Crystal record: LaAg2Sn2 (P4/nmm)

The starting structure is a guess, made by putting other elements into another crystal's structure, and relaxing or resizing it with learned potentials.

r2SCAN: meta-GGA DFT (VASP), gave the structure
PET-OMAD-S: machine-learned potential, relaxed for itself
BEEF-vdW: plane-wave DFT (VASP), relaxed for itself

Computing times, on virtual CPUs of a shared Intel Xeon server
Method | k-points | One run
r2SCAN (VASP) | 7×7×3 | 70 s on 8 CPUs
BEEF-vdW (VASP) | 7×7×3 | 2.1 min on 4 CPUs
LAK (VASP) | 7×7×3 | 12 min on 2 CPUs
PET-OMAD-S | n/a | under 1 s on 1 CPU
One run is the wall time to compute the 10-atom cell from scratch, at fixed geometry with those k-points, plus any analysis of its bands, orbitals and charges, which differs between methods.

BEEF-vdW is a GGA with nonlocal correlation for dispersion forces, fitted with surface chemistry in mind. The density of states is a broadened average over interpolated bands, and can be 20% or more from the value at the Fermi level itself. The k-mesh alone can make changes of about 3% in the density of states, so its trend here is hardly resolved.

The crystal is tetragonal (P4/nmm). Its primitive cell in POSCAR format:
LaAg2Sn2
1.0
4.6255 0 0
0 4.6255 0
0 0 11.5502
Ag Sn La
4 4 2
Direct
0 0 0
0.5 0.5 0
0.5 0 0.6381
0 0.5 0.3619
0 0 0.5
0.5 0.5 0.5
0.5 0 0.8675
0 0.5 0.1325
0.5 0 0.2409
0 0.5 0.7591

Property | Method and value
Formation energy (eV/atom) | r2SCAN gives −0.457, PET-OMAD-S gives −0.460, BEEF-vdW gives −0.372
Bulk modulus (GPa) | PET-OMAD-S gives 74
Density of states within 0.4 eV of E_F (states/eV per atom) | r2SCAN gives 0.38, BEEF-vdW gives 0.45

At 0 K, PET-OMAD-S finds a vibration that is very soft or unstable.